Crystal record: CdSnAt4 (P21/m)

CdSnAt4 was built from PbAt2 (R-3m; itself a constructed crystal) by replacing Pb by Cd, then replacing 50% of the Cd by Sn in an ordered pattern.

Structure relaxed by r2SCAN+rVV10 in our DFT code. Also run on that structure: the hybrid HSE06 (VASP). Relaxed separately: rVV10 (our DFT code).

Computing times, on virtual CPUs of a shared AMD EPYC server
Method | k-points | One run
r2SCAN+rVV10 (our DFT code) | 6×3×2 | 86 s on 4 CPUs
rVV10 (our DFT code) | 6×3×2 | 1.7 min on 2 CPUs
r2SCAN (our DFT code) | 6×3×2 | 74 s on 2 CPUs
v2-sregTM (VASP) | 6×3×2 | not given
DD-r2SCANH (our DFT code) | 3×2×1 | 92 s on 4 CPUs
HSE06 (VASP) | 4×2×1 | not given
One run is the wall time to compute the 12-atom cell from scratch, at fixed geometry with those k-points, plus any analysis of its bands, orbitals and charges, which differs between methods. One run of DD-r2SCANH (our DFT code) leaves out the run for its permittivity. Semilocal runs correct the energies, forces and stresses of HSE06 (VASP) for a coarse k-mesh, and a single run's time leaves them out.

Spin-orbit coupling splits the 6p bands of At by 2 eV or more, so the gaps, masses and densities of states of a method without it are rough. The HSE06 k-mesh is coarse, which can put its gap about 0.05 eV off.

The crystal is monoclinic (P21/m). Its primitive cell in extended XYZ format, in Å:
12
Lattice="-2.2166 -3.8392 0 -6.7125 3.8754 -0.0114 2.2198 -1.2816 -14.2459" pbc="T T T"
Sn -4.483 2.588 -10.675
Sn -4.474 0.023 -3.589
Cd -2.248 -1.262 -10.699
Cd 0.003 -0.002 -3.553
At -4.592 2.651 -5.487
At -2.139 -1.325 -5.379
At -0.106 0.061 -8.873
At -4.365 -0.039 -8.776
At -0.093 -2.506 -12.563
At -2.172 1.254 -12.527
At -6.786 1.358 -1.736
At -2.151 1.242 -1.689

Method | Band gap (eV) | Formation energy (eV/atom) | Volume per atom (Å³) | Bulk modulus (GPa)
r2SCAN+rVV10 | 1.21 | −0.695 | 40.80 | 17
HSE06 | 1.58 | n/a | n/a | n/a
rVV10 | 0.80 | −0.589 | 41.66 | 19

In r2SCAN+rVV10 the gap is indirect; the valence edge is mainly At p; the conduction edge is mainly Cd s and At p.

At 0 K, rVV10 finds no imaginary vibration at the zone centre. Its r2SCAN+rVV10 energy of mixing from CdAt2 and SnAt2 in the R-3m structure is +10 meV/atom.